Relaxed point defects in Ba3ZrPtSe3S3 (Cc)

Each is one defect in a periodic cell, named by the atoms that it adds and removes. Nearby atoms may have rearranged, and its site needn't be the most stable one. Unless it was free, the lattice is the bulk crystal's, which may come from another functional.

K in place of one Ba atom (Ba17KPt6S18Se18Zr6, atomic moments summing to 0.7 μB), loosely relaxed in r2SCAN:
66
Lattice="0 12.3979 0 6.8008 6.1989 -8.4627 -10.9279 0 -8.4519" pbc="T T T"
Pt -3.614 16.045 -15.563
Ba -4.313 7.926 -14.796
Se -2.797 5.263 -13.817
Ba -2.431 11.94 -13.833
Se -5.259 10.444 -12.992
Se 0.857 16.518 -13.012
S -1.223 9.44 -12.557
Zr -1.744 15.53 -12.598
S -3.87 14.258 -12.243
Se -6.111 7.187 -11.964
Se -0.122 13.441 -11.923
Ba -6.899 13.162 -11.802
K -0.612 6.623 -11.499
Pt -4.314 8.785 -11.357
Pt 1.829 14.905 -11.386
S -8.032 4.017 -11.109
S -2.474 10.132 -11.024
Ba 1.124 10.615 -10.795
Ba -4.788 4.54 -10.594
S -7.715 10.177 -10.401
S 4.188 10.183 -10.363
S -1.771 16.335 -10.296
Ba 3.351 6.978 -9.569
Ba -8.536 7.064 -9.538
Se -3.494 7.301 -9.517
Ba -2.681 13.261 -9.511
Se 2.451 13.408 -9.499
Se -9.359 0.945 -9.187
Zr -8.246 3.216 -8.868
Se 0.358 8.174 -8.781
Se -5.776 1.94 -8.624
Se 6.267 14.338 -8.639
Zr 3.666 15.519 -8.42
Zr -2.138 9.267 -8.308
S 1.667 4.523 -8.143
S -4.117 10.731 -8.106
S -10.175 4.413 -7.963
Se -0.509 11.332 -7.769
Se 5.385 17.533 -7.654
Se -6.609 4.979 -7.564
Ba -7.165 11.406 -7.603
Ba 4.468 11.569 -7.561
Ba -1.381 5.369 -7.526
Pt 1.347 9.792 -7.167
Pt -4.61 3.571 -7.123
S -2.599 2.33 -6.763
S 3.302 8.477 -6.764
S -8.472 8.546 -6.729
Ba -5.262 7.784 -6.457
Ba 0.627 14.14 -6.492
S 3.662 14.561 -6.151
S -2.215 8.328 -6.096
Ba 2.746 5.47 -5.419
Se -3.891 5.084 -5.295
Se 1.945 11.35 -5.313
Ba -3.033 11.585 -5.287
Se -0.127 4.268 -4.581
Zr 3.124 9.235 -4.262
Zr -2.582 2.998 -4.164
S -4.539 1.577 -3.838
S 1.133 7.884 -3.81
Se -0.858 13.404 -3.527
Ba -1.822 6.91 -3.266
Pt 1.057 2.522 -2.859
S -2.99 9.978 -2.524
Ba 0.167 10.663 -2.148
